Relaxed structures: R-3m TlSbTe2(10-14) on Fd-3m Ge(100)

2 cells of TlSbTe2(10-14) on 5 of Ge(100), with [1-210] along [01-3]; the film is strained by +0.5% and −3.8% in the plane and +0.3% along its normal. The learned potential PET-MAD placed the film on the substrate, for up to three pairs of terminations. DFT then relaxed up to 6 Å on each side of the interface, with the rest of the substrate held and the rest of the film rigid, and the same atoms of each slab alone.

The interface (80 Ge, 10 H, 14 Sb, 28 Te and 14 Tl atoms), relaxed in r2SCAN+rVV10:
146
Lattice="4.0008 8.0016 0 -8.0016 4.0008 0 0 0 57.6" pbc="T T F"
H -2.807 2.016 6.65
H -6.807 6.016 6.65
H -2.807 6.016 6.65
H 1.194 6.016 6.65
H -2.807 10.017 6.65
H -1.188 2.007 6.655
H -5.189 6.008 6.655
H -1.188 6.008 6.655
H 2.812 6.008 6.655
H -1.188 10.009 6.655
Ge -3.996 2.009 7.594
Ge 0.005 2.009 7.594
Ge -3.996 6.01 7.594
Ge 0.005 6.01 7.594
Ge -3.996 10.011 7.594
Ge 0.003 0.008 8.972
Ge -3.997 4.009 8.972
Ge 0.003 4.009 8.972
Ge -3.997 8.01 8.972
Ge 0.003 8.01 8.972
Ge -5.998 4.005 10.381
Ge -1.997 4.005 10.381
Ge 2.004 4.005 10.381
Ge -1.997 8.006 10.381
Ge 2.004 8.006 10.381
Ge -1.999 2.005 11.802
Ge -6 6.005 11.802
Ge -1.999 6.005 11.802
Ge 2.001 6.005 11.802
Ge -2 10.006 11.802
Ge -4.001 2 13.218
Ge 0 2 13.218
Ge -4.001 6.001 13.218
Ge 0 6.001 13.218
Ge -4.001 10.002 13.218
Ge 0 0 14.633
Ge -4.001 4.001 14.633
Ge 0 4.001 14.633
Ge -4.001 8.002 14.633
Ge 0 8.002 14.633
Ge -6.001 4.001 16.047
Ge -2 4.001 16.047
Ge 2 4.001 16.047
Ge -2 8.002 16.047
Ge 2 8.002 16.047
Ge -2 2 17.462
Ge -6.001 6.001 17.462
Ge -2 6.001 17.462
Ge 2 6.001 17.462
Ge -2 10.002 17.462
Ge -4.001 2 18.876
Ge 0 2 18.876
Ge -4.001 6.001 18.876
Ge 0 6.001 18.876
Ge -4.001 10.002 18.876
Ge 0 0 20.291
Ge -4.001 4.001 20.291
Ge 0 4.001 20.291
Ge -4.001 8.002 20.291
Ge 0 8.002 20.291
Ge -6.001 4.001 21.705
Ge -2 4.001 21.705
Ge 2 4.001 21.705
Ge -2 8.002 21.705
Ge 2 8.002 21.705
Ge -2 2 23.12
Ge -6.001 6.001 23.12
Ge -2 6.001 23.12
Ge 2 6.001 23.12
Ge -2 10.002 23.12
Ge -0.019 2.091 24.522
Ge -3.989 5.922 24.523
Ge 0.004 9.982 24.547
Ge -3.995 10.095 24.493
Ge -0.021 6.011 24.567
Ge -3.977 8.02 25.735
Ge -0.009 0.119 25.914
Ge -3.974 3.932 26.035
Ge -0.076 4.04 26.041
Ge -0.017 8.004 26
Ge -5.923 7.986 27.173
Ge -2.112 8.086 27.317
Ge -6.043 4.057 27.384
Ge 2.011 8.119 27.369
Ge -2.018 3.925 27.627
Ge 2.665 5.991 28.387
Ge -5.34 6.084 28.573
Ge -2.817 6.139 28.618
Ge -2.817 10.072 28.605
Ge -2.453 1.865 29.051
Te -0.414 1.235 30.807
Te 1.701 5.434 30.796
Sb -5.764 6.503 31.155
Te -2.61 7.174 31.153
Sb -3.097 10.185 31.26
Te -4.625 3.606 31.721
Tl 0.447 8.43 31.659
Tl -1.332 4.25 31.846
Tl -1.099 1.917 34.642
Te -3.987 10.95 34.634
Tl 0.934 5.997 34.672
Te -6.007 6.953 34.684
Sb -5.172 3.918 34.764
Sb -3.232 7.904 34.933
Te -0.242 9.071 34.943
Te -2.241 5.073 34.953
Te -5.126 4.023 37.813
Te -3.125 8.024 37.813
Sb -2.258 5.085 37.948
Tl -6.26 7.085 37.945
Sb -0.258 9.086 37.948
Tl -4.26 11.086 37.945
Te -1.388 2.149 38.08
Te 0.612 6.15 38.08
Te -2.295 5.109 41.034
Te -0.295 9.11 41.034
Sb -1.428 2.17 41.169
Tl -5.43 4.17 41.166
Sb 0.572 6.171 41.169
Tl -3.43 8.17 41.166
Te 1.442 3.235 41.301
Te 3.442 7.235 41.301
Te -1.466 2.193 44.255
Te 0.535 6.194 44.255
Sb 1.402 3.255 44.39
Tl -2.6 5.255 44.388
Sb 3.403 7.256 44.39
Tl -0.6 9.256 44.388
Te -5.73 4.32 44.522
Te -3.73 8.321 44.522
Te 1.223 3.339 47.541
Te 3.223 7.34 47.541
Tl -1.89 2.394 47.603
Tl 0.11 6.395 47.603
Sb -5.962 4.427 47.722
Te -3.026 5.463 47.75
Sb -3.961 8.427 47.722
Te -1.026 9.464 47.75
Sb -2.924 5.383 50.615
Sb -0.924 9.384 50.615
Te -5.928 4.404 50.653
Te -3.928 8.405 50.653
Te -2.161 2.516 50.894
Tl 0.981 3.444 50.884
Te -0.16 6.517 50.894
Tl 2.981 7.444 50.884

The strained slab of R-3m TlSbTe2(10-14) alone (14 Sb, 28 Te and 14 Tl atoms), relaxed in r2SCAN+rVV10:
56
Lattice="4.0008 8.0016 0 -8.0016 4.0008 0 0 0 33.6" pbc="T T F"
Te -0.878 1.944 7.075
Tl -1.987 4.995 7.132
Te 1.122 5.945 7.075
Tl 0.014 8.996 7.132
Te -5.132 4.073 7.334
Te -3.132 8.074 7.334
Sb -6.094 7.037 7.396
Sb -4.094 11.038 7.396
Te -6.002 7.007 10.246
Te -4.002 11.008 10.246
Tl -1.14 2.075 10.315
Sb -5.069 4.041 10.257
Tl 0.86 6.076 10.315
Sb -3.069 8.042 10.257
Te -2.244 5.13 10.467
Te -0.243 9.131 10.467
Te -5.28 4.153 13.45
Te -3.28 8.154 13.45
Tl 1.587 3.214 13.583
Sb -2.412 5.215 13.585
Tl 3.587 7.215 13.583
Sb -0.412 9.216 13.585
Te -1.543 2.279 13.717
Te 0.458 6.28 13.717
Te -2.45 5.239 16.671
Te -0.449 9.239 16.671
Sb -1.583 2.3 16.806
Tl -5.585 4.299 16.804
Sb 0.418 6.3 16.806
Tl -3.584 8.3 16.804
Te 1.288 3.365 16.938
Te 3.288 7.365 16.938
Te -1.62 2.323 19.892
Te 0.38 6.324 19.892
Sb 1.248 3.385 20.027
Tl -2.755 5.385 20.025
Sb 3.248 7.386 20.027
Tl -0.754 9.386 20.025
Te -5.884 4.45 20.159
Te -3.884 8.451 20.159
Tl -2.045 2.524 23.24
Te 1.068 3.469 23.179
Tl -0.044 6.525 23.24
Te 3.069 7.47 23.179
Sb -6.116 4.556 23.359
Te -3.181 5.593 23.387
Sb -4.115 8.557 23.359
Te -1.18 9.594 23.387
Te -6.083 4.534 26.291
Sb -3.079 5.513 26.253
Te -4.082 8.535 26.291
Sb -1.078 9.514 26.253
Te -2.315 2.646 26.532
Tl 0.826 3.573 26.522
Te -0.315 6.647 26.532
Tl 2.827 7.574 26.522
